Relaxed point defects in Sn2GeO6 (P321)

Each is one defect in a periodic cell, named by the atoms that it adds and removes. Nearby atoms may have rearranged, and its site needn't be the most stable one. Unless it was free, the lattice is the bulk crystal's, which may come from another functional.

One O vacancy (Ge9O53Sn18, charge +2), loosely relaxed in r2SCAN:
80
Lattice="8.6133 0 -4.6145 -4.3067 7.4594 -4.6145 4.3067 7.4594 4.6145" pbc="T T T"
Sn 5.613 5.236 -6.904
Sn 1.739 7.461 -6.941
Sn 5.579 9.667 -6.947
O 1.399 5.715 -5.914
O 0.219 8.414 -5.858
O 5.566 3.43 -5.8
O 7.282 5.758 -5.817
O 7.126 10.583 -5.849
O 4.167 5.886 -5.656
O 3.013 8.36 -5.655
O 5.725 8.127 -5.645
Sn 7.023 2.502 -4.806
Sn 2.727 4.752 -4.622
Ge 4.297 7.449 -4.627
Sn -1.137 7.468 -4.636
Sn 7.442 7.468 -4.623
Sn 2.714 10.153 -4.6
Sn 7.107 12.181 -4.574
O 8.479 1.561 -3.643
O 3.026 6.558 -3.561
O 5.756 6.705 -3.621
O -2.841 6.792 -3.567
O 4.189 9.018 -3.595
O 7.349 14.022 -3.581
O 5.763 1.794 -3.354
O 1.272 4.038 -3.379
O 4.299 4.095 -3.351
O 0.175 6.547 -3.375
O 8.757 6.472 -3.376
O 5.57 11.483 -3.427
O 2.868 11.811 -3.431
O -1.345 9.117 -3.348
O 7.274 9.087 -3.321
O 1.378 9.204 -3.335
O 8.58 11.512 -3.304
Sn 10.307 7.464 -2.364
Ge 4.315 12.44 -2.358
Sn 1.324 2.247 -2.303
Ge 4.334 2.518 -2.295
Ge -0.001 4.977 -2.331
Sn 1.721 7.46 -2.292
Sn 5.586 9.701 -2.306
Ge -0.02 9.948 -2.277
Ge 8.594 9.942 -2.269
Sn 1.311 12.663 -2.323
Ge 8.759 5.031 -2.154
Sn 5.463 5.33 -2.211
O 8.441 3.386 -1.401
O 7.259 5.769 -1.353
O -0.065 3.381 -1.252
O 5.634 3.477 -1.296
O 1.376 5.708 -1.26
O 4.242 10.866 -1.295
O 2.987 13.278 -1.301
O 2.883 3.141 -1.225
O 10.078 5.76 -1.201
O 0.175 8.382 -1.211
O 8.815 8.373 -1.21
O 7.155 10.561 -1.21
O 1.256 10.881 -1.227
O 5.719 8.092 -1.058
O 11.672 8.233 -1.116
O 1.452 0.669 -1.044
O 4.087 5.926 -0.979
O 2.995 8.367 -1.006
O -0.075 13.297 -1.009
Sn 2.689 4.739 0.035
Ge 4.286 7.492 0.041
Sn 7.432 7.49 0.013
Sn 2.741 10.2 -0.011
Ge 0.056 14.86 -0.01
O 5.732 6.776 1.013
O 4.194 9.061 1.038
O 2.998 6.557 1.057
O 1.168 4.046 1.234
O 8.8 6.555 1.191
O 2.86 11.804 1.244
O 4.232 4.062 1.268
O 7.306 9.139 1.268
O 1.397 9.232 1.297

One O vacancy (Ge9O53Sn18, charge +1, atomic moments summing to 0.7 μB), loosely relaxed in r2SCAN:
80
Lattice="8.6133 0 -4.6145 -4.3067 7.4594 -4.6145 4.3067 7.4594 4.6145" pbc="T T T"
Sn 5.612 5.212 -6.915
Sn 1.724 7.453 -6.93
Sn 5.594 9.676 -6.93
O 4.164 10.855 -5.989
O 1.394 5.701 -5.915
O 5.556 3.42 -5.845
O 7.288 5.766 -5.843
O 0.192 8.386 -5.83
O 7.14 10.587 -5.845
O 4.17 5.884 -5.663
O 5.738 8.128 -5.637
O 3.007 8.35 -5.643
Sn 7.048 2.717 -4.619
Sn 2.737 4.741 -4.631
Ge -4.289 7.449 -4.611
Ge 4.306 7.444 -4.629
Sn -1.165 7.456 -4.622
Sn 7.454 7.456 -4.621
Sn 2.726 10.154 -4.606
Sn 7.09 12.196 -4.584
O 8.498 1.548 -3.575
O 3.028 6.553 -3.572
O 5.757 6.708 -3.621
O -2.864 6.776 -3.576
O 4.193 9.015 -3.596
O 7.329 14.021 -3.58
O 1.281 4.035 -3.402
O 4.275 4.063 -3.353
O 0.177 6.543 -3.384
O 8.792 6.501 -3.38
O 5.562 11.48 -3.429
O 2.854 11.806 -3.423
O 5.7 1.737 -3.335
O -1.337 9.111 -3.339
O 7.276 9.088 -3.334
O 1.39 9.209 -3.333
O 8.564 11.511 -3.332
Ge 4.303 12.43 -2.357
Sn 1.309 2.246 -2.303
Ge 4.319 2.484 -2.284
Ge 0.01 4.969 -2.342
Sn 5.514 5.263 -2.262
Sn 1.724 7.458 -2.308
Sn 10.355 7.496 -2.307
Sn 5.593 9.698 -2.312
Ge -0.01 9.948 -2.278
Ge 8.603 9.939 -2.28
Sn 1.296 12.675 -2.312
Ge 8.737 5.026 -2.213
O -0.033 3.398 -1.283
O 5.622 3.444 -1.277
O 1.395 5.714 -1.276
O 7.268 5.775 -1.346
O 4.235 10.853 -1.302
O 2.977 13.272 -1.296
O 2.881 3.13 -1.223
O 10.063 5.751 -1.226
O 0.18 8.379 -1.219
O 8.794 8.365 -1.224
O 7.153 10.558 -1.224
O 1.256 10.888 -1.223
O 5.725 8.099 -1.059
O 1.434 0.676 -1.033
O 4.137 5.904 -1.004
O 3.002 8.359 -1.024
O 11.634 8.366 -1.023
O -0.108 13.343 -1.025
Sn 2.71 4.747 0.014
Ge 4.295 7.479 0.018
Sn 7.437 7.48 0.007
Sn 2.739 10.185 -0.008
O 5.732 6.774 1.012
O 4.19 9.045 1.029
O 3.004 6.569 1.051
O 1.208 4.045 1.224
O 8.789 6.537 1.197
O 2.866 11.805 1.221
O 4.235 4.066 1.273
O 7.282 9.116 1.277
O 1.391 9.213 1.272

One Ge vacancy (Ge8O54Sn18, charge -4), loosely relaxed in r2SCAN:
80
Lattice="8.6133 0 -4.6145 -4.3067 7.4594 -4.6145 4.3067 7.4594 4.6145" pbc="T T T"
Sn 5.592 5.212 -6.951
Sn 1.716 7.447 -6.897
Sn 5.521 9.935 -6.939
O 7.274 5.849 -5.989
O 5.549 3.421 -5.884
O 1.413 5.693 -5.862
O 0.164 8.376 -5.819
O 7.193 10.597 -5.829
O 5.726 8.203 -5.664
O 4.251 10.78 -5.726
O 4.22 5.883 -5.635
O 2.978 8.305 -5.602
Sn 7.03 2.684 -4.651
Sn 7.425 7.487 -4.652
Ge 8.579 0.023 -4.615
Sn 2.795 4.747 -4.589
Sn -1.204 7.505 -4.59
Ge 4.345 7.478 -4.616
Sn 2.776 10.186 -4.615
Sn 7.015 12.23 -4.616
O 8.471 1.574 -3.587
O 7.076 4.285 -3.58
O 3.015 6.57 -3.598
O 8.791 6.651 -3.583
O -2.89 6.783 -3.595
O 5.744 6.798 -3.587
O 4.16 8.986 -3.502
O 7.368 14.026 -3.501
O 1.268 4.025 -3.442
O 0.187 6.544 -3.445
O 1.409 9.223 -3.351
O 8.533 11.527 -3.35
O 5.675 1.699 -3.337
O 4.262 4.075 -3.312
O -1.354 9.113 -3.315
O 7.249 9.154 -3.337
O 5.583 11.499 -3.326
O 2.861 11.792 -3.326
Ge -0.001 4.973 -2.37
Sn 1.301 2.238 -2.336
Ge 4.321 2.493 -2.293
Sn 5.843 5.17 -2.324
Sn 10.171 7.277 -2.327
Sn 1.719 7.467 -2.341
Sn 5.595 9.71 -2.281
Ge 8.612 9.929 -2.294
Ge -0.014 9.954 -2.295
Ge 4.306 12.432 -2.299
Sn 1.304 12.679 -2.284
O -0.09 3.377 -1.372
O 1.429 5.694 -1.376
O 2.875 3.095 -1.268
O 0.189 8.4 -1.273
O 5.582 3.391 -1.215
O 8.759 8.389 -1.214
O 7.173 10.588 -1.205
O 4.224 10.847 -1.247
O 1.276 10.872 -1.206
O 2.974 13.295 -1.248
O 7.209 5.846 -1.11
O 10.071 5.755 -1.11
O 4.24 5.861 -1.05
O 1.407 0.71 -1.022
O 5.705 8.187 -0.987
O 2.986 8.323 -1.022
O 11.568 8.314 -1.05
O -0.069 13.343 -0.987
Sn 2.772 4.748 -0.036
Ge 4.304 7.419 -0.001
Sn 7.433 7.422 0.001
Sn 2.713 10.126 0.027
O 1.367 3.988 1.039
O 3.018 6.548 1.029
O 4.184 9.026 1.018
O 5.703 6.825 1.112
O 2.851 11.809 1.173
O 4.304 4.063 1.276
O 8.783 6.545 1.288
O 7.283 9.087 1.268
O 1.399 9.193 1.301

One Ge vacancy (Ge8O54Sn18, charge -3, atomic moments summing to 0.8 μB), loosely relaxed in r2SCAN:
80
Lattice="8.6133 0 -4.6145 -4.3067 7.4594 -4.6145 4.3067 7.4594 4.6145" pbc="T T T"
Sn 5.594 5.214 -6.947
Sn 1.716 7.445 -6.902
Sn 5.527 9.905 -6.937
O 7.272 5.837 -5.961
O 5.555 3.422 -5.873
O 1.412 5.69 -5.872
O 0.167 8.377 -5.823
O 7.184 10.59 -5.828
O 4.222 10.793 -5.763
O 5.717 8.202 -5.665
O 4.212 5.883 -5.639
O 2.978 8.309 -5.609
Sn 7.026 2.673 -4.653
Sn 7.416 7.499 -4.654
Sn 2.788 4.746 -4.592
Sn -1.199 7.499 -4.594
Ge 4.334 7.472 -4.617
Sn 2.761 10.175 -4.608
Sn 7.03 12.22 -4.611
O 8.48 1.579 -3.597
O 3.012 6.568 -3.596
O -2.887 6.782 -3.594
O 5.743 6.784 -3.595
O 7.107 4.27 -3.535
O 8.764 6.639 -3.548
O 4.164 8.993 -3.518
O 7.36 14.025 -3.517
O 1.271 4.03 -3.428
O 0.181 6.545 -3.43
O 2.858 11.802 -3.351
O 5.68 1.706 -3.335
O 4.269 4.078 -3.313
O -1.359 9.116 -3.317
O 7.252 9.149 -3.336
O 1.4 9.218 -3.346
O 5.576 11.492 -3.348
O 8.542 11.521 -3.346
Ge 0 4.973 -2.358
Sn 1.3 2.239 -2.331
Ge 4.322 2.495 -2.289
Sn 5.813 5.18 -2.313
Sn 10.19 7.292 -2.322
Sn 1.719 7.465 -2.336
Sn 5.593 9.712 -2.284
Ge 8.614 9.927 -2.289
Ge -0.016 9.953 -2.292
Ge 4.306 12.433 -2.312
Sn 1.305 12.68 -2.289
O 2.873 3.1 -1.258
O -0.076 3.382 -1.343
O 1.42 5.702 -1.35
O 0.186 8.396 -1.263
O 4.221 10.85 -1.258
O 2.977 13.294 -1.259
O 5.581 3.399 -1.212
O 8.769 8.385 -1.212
O 7.174 10.586 -1.207
O 1.273 10.873 -1.21
O 10.071 5.722 -1.145
O 7.24 5.862 -1.15
O 11.573 8.308 -1.051
O 1.412 0.704 -1.027
O 4.243 5.869 -1.049
O 5.709 8.182 -0.997
O 2.99 8.33 -1.026
O -0.073 13.34 -0.995
Sn 2.782 4.751 -0.035
Ge 4.305 7.431 -0.002
Sn 7.433 7.437 0.003
Ge 12.896 7.474 -0.004
Sn 2.714 10.132 0.023
O 3.009 6.555 1.021
O 4.185 9.031 1.018
O 1.361 4.03 1.088
O 5.708 6.818 1.095
O 2.854 11.803 1.188
O 4.296 4.063 1.278
O 8.791 6.543 1.266
O 7.284 9.096 1.27
O 1.399 9.186 1.301

One Sn vacancy (Ge9O54Sn17, charge -4), loosely relaxed in r2SCAN:
80
Lattice="8.6133 0 -4.6145 -4.3067 7.4594 -4.6145 4.3067 7.4594 4.6145" pbc="T T T"
Sn 5.665 5.177 -6.944
Sn 1.733 7.462 -6.926
Sn 5.618 9.711 -6.882
O 1.401 5.717 -5.944
O 7.291 5.815 -5.905
O 0.173 8.36 -5.877
O 4.204 10.847 -5.887
O 5.567 3.412 -5.804
O 7.163 10.58 -5.82
O 4.228 5.873 -5.726
O 5.708 8.124 -5.654
O 3.022 8.34 -5.671
Sn 7.471 7.485 -4.661
Sn 7.079 2.718 -4.625
Sn 2.74 4.824 -4.586
Sn -1.135 7.437 -4.583
Ge 4.29 7.423 -4.586
Ge -4.289 7.454 -4.617
Sn 2.689 10.118 -4.577
Sn 7.063 12.189 -4.625
O 8.504 1.565 -3.574
O 3.126 6.497 -3.576
O -2.893 6.748 -3.601
O 5.792 6.782 -3.601
O 4.244 9.062 -3.642
O 7.306 14.023 -3.606
O 0.168 6.484 -3.503
O 1.296 4.028 -3.395
O 4.266 4.02 -3.353
O 7.152 4.345 -3.402
O 8.759 6.545 -3.352
O 1.347 9.257 -3.442
O 5.577 11.511 -3.407
O 2.864 11.829 -3.435
O 5.727 1.743 -3.348
O -1.36 9.08 -3.321
O 7.255 9.112 -3.28
O 8.552 11.509 -3.328
Ge 4.29 12.457 -2.359
Sn 1.255 12.647 -2.36
Sn 1.3 2.273 -2.284
Ge 4.319 2.479 -2.278
Ge 8.587 4.961 -2.327
Ge 0.126 5.12 -2.335
Sn 5.557 5.238 -2.332
Sn 10.309 7.456 -2.309
Sn 5.565 9.717 -2.287
Ge 0.095 9.795 -2.291
Ge 8.583 9.95 -2.241
O 2.938 13.304 -1.35
O -0.076 3.391 -1.279
O 5.592 3.43 -1.262
O 9.997 5.704 -1.27
O 7.252 5.81 -1.28
O 4.252 10.916 -1.289
O 2.885 3.092 -1.208
O 1.382 5.651 -1.178
O 8.777 8.375 -1.181
O 7.148 10.613 -1.194
O 1.267 10.903 -1.233
O 0.164 8.427 -1.125
O 1.439 0.693 -1.009
O 4.236 5.869 -0.971
O 5.747 8.155 -1.025
O 11.606 8.331 -1.013
O 3.076 8.449 -1.03
O -0.12 13.346 -1.035
Sn 2.703 4.777 -0.018
Sn 7.4 7.45 0.011
Ge 4.239 7.506 -0.039
Sn 2.726 10.132 -0.018
O 5.7 6.797 1.031
O 3.002 6.581 1.061
O 4.204 9.033 1.102
O 8.801 6.553 1.183
O 2.874 11.749 1.215
O 1.244 4.02 1.254
O 4.17 4.066 1.294
O 7.28 9.097 1.284
O 1.378 9.218 1.341

One Sn vacancy (Ge9O54Sn17, charge -3, atomic moments summing to 0.8 μB), loosely relaxed in r2SCAN:
80
Lattice="8.6133 0 -4.6145 -4.3067 7.4594 -4.6145 4.3067 7.4594 4.6145" pbc="T T T"
Sn 5.65 5.185 -6.941
Sn 1.731 7.46 -6.924
Sn 5.615 9.703 -6.891
O 1.396 5.716 -5.934
O 7.291 5.82 -5.905
O 0.177 8.368 -5.862
O 4.218 10.849 -5.892
O 5.572 3.416 -5.811
O 7.173 10.569 -5.824
O 4.222 5.878 -5.718
O 3.021 8.343 -5.666
O 5.71 8.126 -5.646
Sn 7.072 2.718 -4.621
Sn 2.746 4.818 -4.591
Sn -1.148 7.446 -4.595
Ge 4.281 7.424 -4.58
Ge -4.294 7.455 -4.617
Sn 7.456 7.476 -4.646
Sn 2.711 10.127 -4.585
Sn 7.063 12.19 -4.625
O 8.502 1.567 -3.578
O 3.09 6.508 -3.579
O -2.89 6.755 -3.6
O 5.778 6.779 -3.594
O 4.234 9.059 -3.629
O 7.306 14.023 -3.606
O 0.164 6.483 -3.489
O 1.297 4.04 -3.382
O 7.157 4.346 -3.4
O 8.77 6.541 -3.368
O 1.347 9.24 -3.436
O 5.579 11.509 -3.407
O 2.864 11.823 -3.428
O 5.724 1.744 -3.342
O 4.266 4.028 -3.347
O -1.35 9.079 -3.321
O 7.262 9.109 -3.291
O 8.555 11.508 -3.333
Ge 4.294 12.452 -2.357
Sn 1.264 12.654 -2.354
Sn 1.298 2.268 -2.287
Ge 4.319 2.483 -2.277
Ge 8.597 4.963 -2.331
Ge 0.096 5.088 -2.333
Sn 5.566 5.233 -2.324
Sn 10.313 7.459 -2.309
Sn 5.574 9.717 -2.292
Ge 0.078 9.825 -2.291
Ge 8.59 9.949 -2.245
O -0.073 3.399 -1.278
O 10.005 5.703 -1.277
O 7.261 5.811 -1.283
O 4.253 10.904 -1.287
O 2.945 13.298 -1.336
O 2.88 3.099 -1.208
O 5.593 3.427 -1.249
O 1.369 5.669 -1.18
O 8.78 8.374 -1.188
O 7.153 10.608 -1.197
O 1.274 10.892 -1.24
O 0.164 8.429 -1.131
O 1.435 0.692 -1.013
O 4.224 5.867 -0.979
O 5.741 8.152 -1.03
O 11.611 8.337 -1.019
O 3.044 8.427 -1.027
O -0.117 13.344 -1.036
Sn 2.718 4.769 -0.013
Ge 4.244 7.501 -0.042
Sn 7.405 7.453 0.009
Sn 2.733 10.133 -0.016
O 5.701 6.795 1.026
O 3.004 6.578 1.054
O 4.204 9.037 1.09
O 1.256 4.02 1.245
O 8.798 6.553 1.191
O 2.875 11.766 1.212
O 4.188 4.06 1.291
O 7.28 9.099 1.288
O 1.381 9.218 1.329

One interstitial O atom (Ge9O55Sn18, charge -2), loosely relaxed in r2SCAN:
82
Lattice="8.6133 0 -4.6145 -4.3067 7.4594 -4.6145 4.3067 7.4594 4.6145" pbc="T T T"
Ge 4.304 7.476 -9.157
O 3.667 8.533 -7.588
Sn 5.477 9.578 -7.102
Sn 1.863 7.505 -6.961
Sn 5.589 5.207 -6.902
O 1.449 5.716 -5.911
O 7.27 5.887 -5.947
O 0.191 8.36 -5.86
O 7.108 10.502 -5.858
O 4.233 10.794 -5.924
O 5.601 3.417 -5.79
O 4.179 5.891 -5.613
O 5.689 8.168 -5.6
O 2.803 8.251 -5.315
Sn -1.166 7.434 -4.664
Sn 7.052 12.121 -4.652
Sn 7.143 2.648 -4.563
Sn 2.724 4.743 -4.575
Sn 7.422 7.474 -4.614
Sn 2.747 10.164 -4.572
Ge 4.3 7.45 -4.547
O 5.75 6.752 -3.561
O 7.276 13.838 -3.624
O 3.071 6.502 -3.46
O -2.878 6.809 -3.55
O 4.201 9.018 -3.505
O 5.596 1.752 -3.399
O 1.275 4.014 -3.365
O 7.183 4.321 -3.392
O 8.774 6.54 -3.386
O 0.227 6.563 -3.436
O 5.577 11.446 -3.399
O 2.885 11.788 -3.369
O 4.232 4.057 -3.301
O -1.307 9.035 -3.307
O 7.302 9.1 -3.304
O 1.399 9.234 -3.26
O 8.567 11.478 -3.308
Ge -0.011 5.012 -2.409
Ge 4.272 2.455 -2.285
Ge 8.614 4.956 -2.311
Sn 5.601 5.186 -2.279
Sn 10.315 7.428 -2.287
Sn 1.736 7.466 -2.284
Sn 5.633 9.694 -2.267
Ge 4.365 12.434 -2.338
Ge -0.024 9.94 -2.244
Ge 8.647 9.941 -2.226
Sn 1.322 12.69 -2.247
Sn 1.222 2.192 -2.071
O -0.272 3.477 -1.478
O 1.381 5.707 -1.272
O 9.981 5.694 -1.254
O 7.28 5.796 -1.263
O 4.283 10.847 -1.253
O 3.046 13.195 -1.261
O 2.867 3.105 -1.171
O 5.582 3.392 -1.215
O 0.198 8.371 -1.175
O 8.779 8.353 -1.204
O 7.187 10.567 -1.183
O 1.264 10.874 -1.174
O 4.178 5.88 -1.012
O 5.746 8.122 -1.011
O 11.591 8.291 -0.982
O 3.019 8.351 -0.987
O -0.132 13.297 -1.009
Sn 2.749 4.751 0.023
Ge 4.326 7.457 0.033
Sn 2.772 10.181 0.038
O 0.632 1.99 0.075
Sn 7.447 7.467 0.061
O 5.748 6.67 0.958
O 3.011 6.566 1.053
O 4.214 9.017 1.077
O 2.814 11.9 1.119
O 8.824 6.55 1.237
O 1.307 4.09 1.279
O 4.256 4.062 1.315
O 7.194 9.112 1.33
O 1.432 9.201 1.33
O 5.793 7.758 3.339

One interstitial O atom (Ge9O55Sn18, charge -1, atomic moments summing to 0.9 μB), loosely relaxed in r2SCAN:
82
Lattice="8.6133 0 -4.6145 -4.3067 7.4594 -4.6145 4.3067 7.4594 4.6145" pbc="T T T"
Ge 4.29 7.404 -9.162
O 3.942 8.27 -7.481
Sn 1.84 7.464 -6.954
Sn 5.54 9.628 -6.965
Sn 5.592 5.208 -6.938
O 1.43 5.703 -5.91
O 7.276 5.836 -5.937
O 0.195 8.36 -5.862
O 4.205 10.804 -5.929
O 5.556 3.443 -5.824
O 7.136 10.493 -5.834
O 4.19 5.899 -5.639
O 5.738 8.154 -5.562
O 2.828 8.255 -5.368
Sn -1.163 7.449 -4.663
Sn 7.031 12.113 -4.654
Sn 7.032 2.756 -4.639
Sn 2.752 4.744 -4.607
Ge 4.313 7.448 -4.556
Sn 7.441 7.443 -4.604
Sn 2.736 10.159 -4.576
O 8.924 2.142 -4.187
O -2.83 6.703 -3.648
O 5.745 6.755 -3.551
O 7.236 13.824 -3.643
O 3.076 6.494 -3.484
O 4.189 9.019 -3.524
O 1.288 4.023 -3.411
O 7.166 4.372 -3.4
O 0.216 6.55 -3.437
O 8.793 6.55 -3.375
O 5.554 11.442 -3.405
O 2.868 11.796 -3.387
O 5.729 1.769 -3.328
O 4.253 4.039 -3.314
O -1.34 9.047 -3.318
O 7.289 9.085 -3.306
O 1.39 9.213 -3.287
O 8.56 11.477 -3.337
Ge -0.001 4.994 -2.408
Sn 1.274 2.229 -2.257
Ge 4.308 2.461 -2.267
Ge 8.614 4.97 -2.325
Sn 5.597 5.199 -2.278
Sn 1.738 7.449 -2.305
Sn 10.342 7.434 -2.262
Sn 5.613 9.691 -2.274
Ge -0.018 9.918 -2.263
Ge 8.619 9.927 -2.267
Ge 4.338 12.436 -2.343
Sn 1.302 12.662 -2.283
O -0.154 3.437 -1.433
O 1.387 5.697 -1.288
O 7.278 5.798 -1.261
O 4.253 10.851 -1.268
O 3.001 13.246 -1.292
O 2.846 3.092 -1.187
O 5.571 3.41 -1.197
O 9.967 5.701 -1.236
O 0.194 8.354 -1.197
O 8.798 8.373 -1.19
O 7.178 10.567 -1.205
O 1.254 10.866 -1.195
O 1.415 0.547 -1.116
O 4.187 5.872 -0.998
O 5.741 8.124 -1.008
O 3.016 8.341 -1.012
O -0.142 13.309 -1.046
O 11.592 8.314 -0.929
Sn 2.742 4.749 0.014
Sn 7.45 7.445 0.031
Ge 4.318 7.452 0.025
Sn 2.745 10.163 0.008
O 3.01 6.571 1.048
O 5.741 6.739 1.022
O 4.191 9.02 1.046
O 8.814 6.553 1.236
O 2.841 11.831 1.157
O 4.247 4.041 1.3
O 1.361 4.123 1.324
O 7.265 9.104 1.298
O 1.43 9.195 1.33

One interstitial Ge atom (Ge10O54Sn18, charge +4), relaxed in r2SCAN:
82
Lattice="8.6133 0 -4.6145 -4.3067 7.4594 -4.6145 4.3067 7.4594 4.6145" pbc="T T T"
Sn 5.607 9.669 -6.97
Sn 5.579 5.195 -6.903
Sn 1.767 7.448 -6.913
O 1.347 5.745 -5.882
O 7.274 5.807 -5.905
O 4.334 10.866 -5.928
O 5.577 3.42 -5.824
O 7.104 10.573 -5.787
O 4.134 5.905 -5.684
O 5.75 8.14 -5.67
O 0.083 8.477 -5.742
O 2.991 8.382 -5.619
Sn 7.096 2.742 -4.656
Sn 2.695 4.771 -4.656
Sn -1.256 7.215 -4.615
Ge 4.317 7.443 -4.641
Sn 7.424 7.415 -4.585
Ge -0.001 9.951 -4.571
Sn 2.997 10.224 -4.614
Sn 7.012 12.245 -4.585
O 8.493 1.569 -3.6
O 3.014 6.566 -3.597
O -2.93 6.778 -3.557
O 5.721 6.754 -3.613
O 4.213 8.993 -3.556
O 7.302 14.048 -3.615
O 5.745 1.711 -3.372
O 4.261 4.108 -3.368
O 8.821 6.51 -3.415
O 0.202 6.55 -3.423
O -1.206 9.091 -3.39
O 1.347 9.329 -3.393
O 5.535 11.485 -3.412
O 2.844 11.821 -3.418
O 1.328 4.03 -3.331
O 7.13 4.297 -3.331
O 7.29 9.088 -3.34
O 8.532 11.523 -3.343
Ge 4.312 2.479 -2.636
Ge -0.007 4.98 -2.354
Ge 8.619 4.977 -2.351
Sn 1.742 7.485 -2.364
Ge 4.308 12.427 -2.352
Sn 1.265 12.691 -2.36
Sn 1.268 2.211 -2.298
Sn 5.583 5.259 -2.295
Sn 10.323 7.49 -2.287
Sn 5.634 9.694 -2.282
Ge 8.615 9.947 -2.29
Ge -0.002 9.952 -1.893
O -0.004 3.424 -1.27
O 10.002 5.719 -1.287
O 1.34 5.786 -1.317
O 7.271 5.755 -1.269
O 4.258 10.859 -1.289
O 2.937 13.196 -1.316
O 0.21 8.33 -1.181
O 8.788 8.382 -1.209
O 7.173 10.579 -1.209
O 1.3 10.939 -1.178
O 2.978 3.158 -1.109
O 5.546 3.303 -1.115
O 5.738 8.086 -1.069
O 2.994 8.369 -1.056
O 11.663 8.386 -1.071
O -0.13 13.328 -1.058
O 1.462 0.678 -1.009
O 4.161 5.855 -1.002
Sn 2.558 4.944 0
Sn 7.442 7.408 -0.041
Ge 4.315 7.474 -0.027
Sn 2.793 10.184 0.03
O 5.728 6.784 1.014
O 4.212 9.036 1.001
O 3.027 6.608 1.057
O 1.263 4.011 1.2
O 4.171 3.955 1.238
O 7.228 9.097 1.242
O 2.872 11.845 1.2
O 8.771 6.598 1.282
O 1.408 9.229 1.273
Ge 4.292 7.461 4.584

One interstitial Ge atom (Ge10O54Sn18, charge +2), relaxed in r2SCAN:
82
Lattice="8.6133 0 -4.6145 -4.3067 7.4594 -4.6145 4.3067 7.4594 4.6145" pbc="T T T"
Sn 5.605 9.662 -6.969
Sn 5.578 5.197 -6.903
Sn 1.764 7.454 -6.909
O 1.347 5.741 -5.88
O 7.272 5.803 -5.9
O 4.337 10.865 -5.922
O 5.574 3.422 -5.831
O 7.1 10.573 -5.781
O 4.132 5.906 -5.69
O 5.752 8.135 -5.665
O 0.089 8.468 -5.749
O 3.002 8.382 -5.625
Sn 7.096 2.747 -4.658
Sn 2.69 4.769 -4.657
Sn -1.253 7.215 -4.61
Ge 4.318 7.44 -4.64
Sn 7.426 7.411 -4.583
Ge -0.002 9.95 -4.583
Sn 2.994 10.227 -4.608
Sn 7.009 12.245 -4.583
O 8.488 1.567 -3.602
O 3.019 6.565 -3.597
O 5.723 6.749 -3.612
O -2.936 6.778 -3.552
O 7.299 14.049 -3.611
O 4.215 8.988 -3.55
O 5.752 1.712 -3.394
O 4.255 4.115 -3.389
O 0.208 6.547 -3.413
O 8.825 6.511 -3.41
O -1.206 9.091 -3.389
O 1.354 9.33 -3.399
O 5.532 11.482 -3.409
O 2.847 11.83 -3.411
O 1.323 4.029 -3.331
O 7.133 4.303 -3.33
O 7.29 9.088 -3.341
O 8.531 11.523 -3.345
Ge 4.311 2.479 -2.655
Sn 1.749 7.489 -2.363
Sn 1.257 12.692 -2.36
Sn 1.274 2.212 -2.293
Ge -0.004 4.982 -2.348
Ge 8.619 4.975 -2.345
Sn 5.579 5.253 -2.291
Sn 10.326 7.49 -2.288
Sn 5.632 9.693 -2.283
Ge 8.614 9.947 -2.295
Ge 4.305 12.429 -2.347
Ge -0.004 9.95 -1.895
O -0.008 3.428 -1.265
O 10.001 5.722 -1.283
O 1.341 5.79 -1.312
O 7.275 5.756 -1.265
O 4.262 10.861 -1.282
O 2.932 13.19 -1.31
O 0.21 8.327 -1.172
O 8.792 8.383 -1.215
O 7.173 10.573 -1.216
O 1.302 10.939 -1.174
O 2.968 3.152 -1.121
O 5.549 3.312 -1.127
O 5.738 8.083 -1.075
O 2.999 8.373 -1.053
O 11.667 8.386 -1.08
O -0.136 13.329 -1.052
O 1.457 0.67 -1.011
O 4.155 5.862 -1.004
Sn 2.558 4.94 0.007
Sn 7.446 7.406 -0.043
Ge 4.316 7.477 -0.026
Sn 2.795 10.188 0.032
O 5.729 6.787 1.012
O 4.216 9.041 1.002
O 3.032 6.616 1.065
O 1.254 4.008 1.209
O 4.168 3.961 1.232
O 7.225 9.089 1.221
O 2.872 11.85 1.204
O 8.774 6.596 1.285
O 1.409 9.23 1.272
Ge 4.288 7.46 4.585
